Relaxed crystal structures

Y2Co17 (R-3m), relaxed in PBE:
{"group": "R-3m", "cell": {"a": 8.305, "c": 12.101}, "sites": [["Y", "6c", 0, 0, 0.3444], ["Co", "9d", 0.5, 0, 0.5], ["Co", "18f", 0.2887, 0, 0], ["Co", "18h", 0.1652, 0.8348, 0.1802], ["Co", "6c", 0, 0, 0.0964]]}

Ac2Co17 (R-3m), relaxed in PBE:
{"group": "R-3m", "cell": {"a": 8.51, "c": 12.359}, "sites": [["Ac", "6c", 0, 0, 0.3452], ["Co", "9d", 0.5, 0, 0.5], ["Co", "18f", 0.2782, 0, 0], ["Co", "18h", 0.1616, 0.8384, 0.1766], ["Co", "6c", 0, 0, 0.0948]]}

Ca2Co15Ni2 (R-3m), relaxed in PBE:
{"group": "R-3m", "cell": {"a": 8.348, "c": 12.125}, "sites": [["Ca", "6c", 0, 0, 0.3426], ["Co", "9d", 0.5, 0, 0.5], ["Co", "18f", 0.2855, 0, 0], ["Co", "18h", 0.1654, 0.8346, 0.1789], ["Ni", "6c", 0, 0, 0.1004]]}
